Relaxed crystal structures

Rb2TlInTe4 (I-42m), relaxed in r2SCAN+rVV10:
{"group": "I-42m", "cell": {"a": 8.83, "c": 7.466}, "sites": [["Rb", "4c", 0, 0.5, 0], ["In", "2a", 0, 0, 0], ["Tl", "2b", 0, 0, 0.5], ["Te", "8i", 0.1742, 0.1742, 0.2435]]}

Rb2TlInTe4 (I-4), relaxed in r2SCAN+rVV10:
{"group": "I-4", "cell": {"a": 8.428, "c": 9.27}, "sites": [["In", "2a", 0, 0, 0], ["Tl", "2c", 0, 0.5, 0.25], ["Rb", "2b", 0, 0, 0.5], ["Rb", "2d", 0, 0.5, 0.75], ["Te", "8g", 0.1759, 0.2459, 0.1225]]}

Rb2KTlTe4 (P-6m2), relaxed in r2SCAN+rVV10:
{"group": "P-6m2", "cell": {"a": 5.631, "c": 12.504}, "sites": [["Tl", "1c", "1/3", "2/3", 0], ["K", "1f", "2/3", "1/3", 0.5], ["Rb", "2g", 0, 0, 0.2453], ["Te", "2i", "2/3", "1/3", 0.1104], ["Te", "2h", "1/3", "2/3", 0.3878]]}

Rb2KTlTe4 (Pm), relaxed in r2SCAN+rVV10:
{"group": "Pm", "cell": {"a": 10.741, "b": 4.795, "c": 5.718, "beta": 91.9}, "sites": [["Tl", "1b", 0.39, 0.5, 0.255], ["K", "1b", 0.6465, 0.5, 0.8765], ["Rb", "1b", 0.1627, 0.5, 0.7642], ["Rb", "1b", 0.8911, 0.5, 0.4154], ["Te", "1a", 0.1327, 0, 0.2355], ["Te", "1a", 0.9116, 0, 0.9418], ["Te", "1a", 0.4191, 0, 0.6612], ["Te", "1a", 0.6303, 0, 0.379]]}

Rb2NaTlTe4 (P-6m2), relaxed in r2SCAN+rVV10:
{"group": "P-6m2", "cell": {"a": 5.473, "c": 12.838}, "sites": [["Tl", "1c", "1/3", "2/3", 0], ["Na", "1f", "2/3", "1/3", 0.5], ["Rb", "2g", 0, 0, 0.247], ["Te", "2i", "2/3", "1/3", 0.1075], ["Te", "2h", "1/3", "2/3", 0.3913]]}

RbTlAc2Te4 (R-3m), relaxed in r2SCAN+rVV10:
{"group": "R-3m", "cell": {"a": 4.822, "c": 49.423}, "sites": [["Rb", "3a", 0, 0, 0], ["Tl", "3b", 0, 0, 0.5], ["Ac", "6c", 0, 0, 0.2473], ["Te", "6c", 0, 0, 0.1234], ["Te", "6c", 0, 0, 0.382]]}
